Relaxed structures: R-3c GaF3(01-12) on R-3c RhF3(01-12)

1 cell of GaF3(01-12) on 1 of RhF3(01-12), with [2-1-10] along [2-1-10]; the film is strained by +2.0% and +0.2% in the plane and +0.0% along its normal. The learned potential PET-MAD placed the film on the substrate, for up to three pairs of terminations. DFT then relaxed up to 6 Å on each side of the interface, with the rest of the substrate held and the rest of the film rigid, and the same atoms of each slab alone.

The interface (78 F, 12 Ga and 14 Rh atoms), relaxed in r2SCAN+rVV10:
104
Lattice="4.8371 0 0 0 5.3081 0 0 0 60.48" pbc="T T F"
F 3.963 2.93 7.192
F 0.718 1.021 8.222
F 1.485 3.679 8.232
Rh 2.314 0.04 8.887
Rh 4.74 2.705 8.884
F 3.14 1.742 9.506
F 3.956 4.407 9.493
F 0.8 2.485 10.691
F 1.562 5.141 10.691
F 4.045 0.551 11.855
F 3.219 3.203 11.859
Rh 0.004 2.254 12.472
Rh 2.422 4.909 12.466
F 1.627 1.304 13.086
F 0.791 3.958 13.086
F 4.001 2.025 14.252
F 3.254 4.679 14.252
F 0.791 0.093 15.417
F 1.627 2.747 15.417
Rh 0 1.8 16.033
Rh 2.419 4.454 16.033
F 3.21 0.854 16.648
F 4.046 3.508 16.648
F 0.836 1.575 17.814
F 1.583 4.229 17.814
F 3.21 2.296 18.98
F 4.046 4.951 18.98
Rh 0 1.35 19.595
Rh 2.419 4.004 19.595
F 1.627 0.404 20.211
F 0.791 3.058 20.211
F 4.001 1.125 21.377
F 3.254 3.779 21.377
F 1.627 1.846 22.542
F 0.791 4.5 22.542
Rh 0 0.9 23.158
Rh 2.419 3.554 23.158
F 4.046 2.608 23.773
F 3.21 5.262 23.773
F 0.836 0.675 24.939
F 1.583 3.329 24.939
F 3.21 1.396 26.105
F 4.046 4.05 26.105
Rh 0.001 0.449 26.717
Rh 2.418 3.103 26.717
F 0.796 2.152 27.33
F 1.624 4.807 27.33
F 4.018 0.226 28.501
F 3.244 2.879 28.499
F 1.634 0.926 29.679
F 0.795 3.579 29.68
Rh 2.428 2.635 30.28
Rh 0.001 5.289 30.28
F 4.059 1.695 30.885
F 3.208 4.35 30.886
F 1.695 2.357 32.101
F 0.74 5.013 32.098
F 3.363 0.64 33.365
F 3.913 3.294 33.365
Ga 2.427 2.224 33.84
Ga 0.012 4.878 33.839
F 0.934 1.162 34.311
F 1.506 3.817 34.309
F 3.075 2.07 35.604
F 4.201 4.721 35.602
F 1.516 0.311 36.908
F 0.922 2.964 36.909
Ga 2.43 1.913 37.37
Ga 0.01 4.566 37.368
F 3.939 0.862 37.83
F 3.334 3.522 37.835
F 1.77 1.735 39.125
F 0.664 4.387 39.125
F 3.936 2.606 40.423
F 3.338 5.257 40.417
Ga 2.428 1.548 40.89
Ga 0.01 4.203 40.892
F 0.916 0.499 41.366
F 1.52 3.146 41.361
F 3.083 1.363 42.656
F 4.189 4.019 42.657
F 0.919 2.233 43.948
F 1.517 4.89 43.955
Ga 2.429 1.179 44.423
Ga 0.009 3.832 44.422
F 3.939 0.123 44.893
F 3.334 2.783 44.897
F 1.77 0.996 46.188
F 0.664 3.648 46.187
F 3.936 1.867 47.486
F 3.338 4.518 47.479
Ga 2.422 0.815 47.913
Ga 0.001 3.465 47.986
F 1.509 2.405 48.421
F 0.934 5.064 48.414
F 3.146 0.671 49.635
F 4.241 3.317 49.794
F 0.89 1.541 51.064
F 1.413 4.336 51.053
Ga 2.425 0.547 51.325
Ga 4.798 3.179 51.654
F 3.253 2.058 51.98
F 3.737 4.773 52.034
F 0.62 3.066 53.264

The strained slab of R-3c GaF3(01-12) alone (36 F and 12 Ga atoms), relaxed in r2SCAN+rVV10:
48
Lattice="4.8371 0 0 0 5.3081 0 0 0 34.56" pbc="T T F"
F 1.823 2.32 6.674
F 3.543 0.607 7.901
F 4.029 3.323 7.958
Ga 2.485 2.202 8.283
Ga 0.02 4.835 8.61
F 1.031 1.045 8.881
F 1.556 3.84 8.871
F 3.042 2.066 10.142
F 4.137 4.705 10.3
F 1.511 0.312 11.52
F 0.933 2.968 11.515
Ga 2.446 1.912 11.95
Ga 0.023 4.56 12.022
F 3.944 0.855 12.452
F 3.34 3.516 12.457
F 1.776 1.728 13.748
F 0.67 4.38 13.747
F 3.942 2.599 15.046
F 3.344 5.25 15.039
Ga 2.434 1.541 15.513
Ga 0.016 4.197 15.514
F 0.922 0.492 15.988
F 1.526 3.14 15.984
F 3.089 1.357 17.278
F 4.195 4.013 17.279
F 0.925 2.227 18.57
F 1.523 4.884 18.577
Ga 2.435 1.173 19.046
Ga 0.015 3.826 19.044
F 3.944 0.116 19.515
F 3.34 2.777 19.519
F 1.776 0.989 20.81
F 0.67 3.641 20.809
F 3.942 1.86 22.108
F 3.344 4.511 22.101
Ga 2.428 0.809 22.535
Ga 0.007 3.459 22.608
F 1.515 2.398 23.043
F 0.94 5.057 23.037
F 3.152 0.664 24.257
F 4.247 3.31 24.417
F 0.896 1.535 25.686
F 1.419 4.33 25.675
Ga 2.431 0.541 25.948
Ga 4.803 3.172 26.277
F 3.259 2.051 26.602
F 3.743 4.767 26.657
F 0.626 3.06 27.886
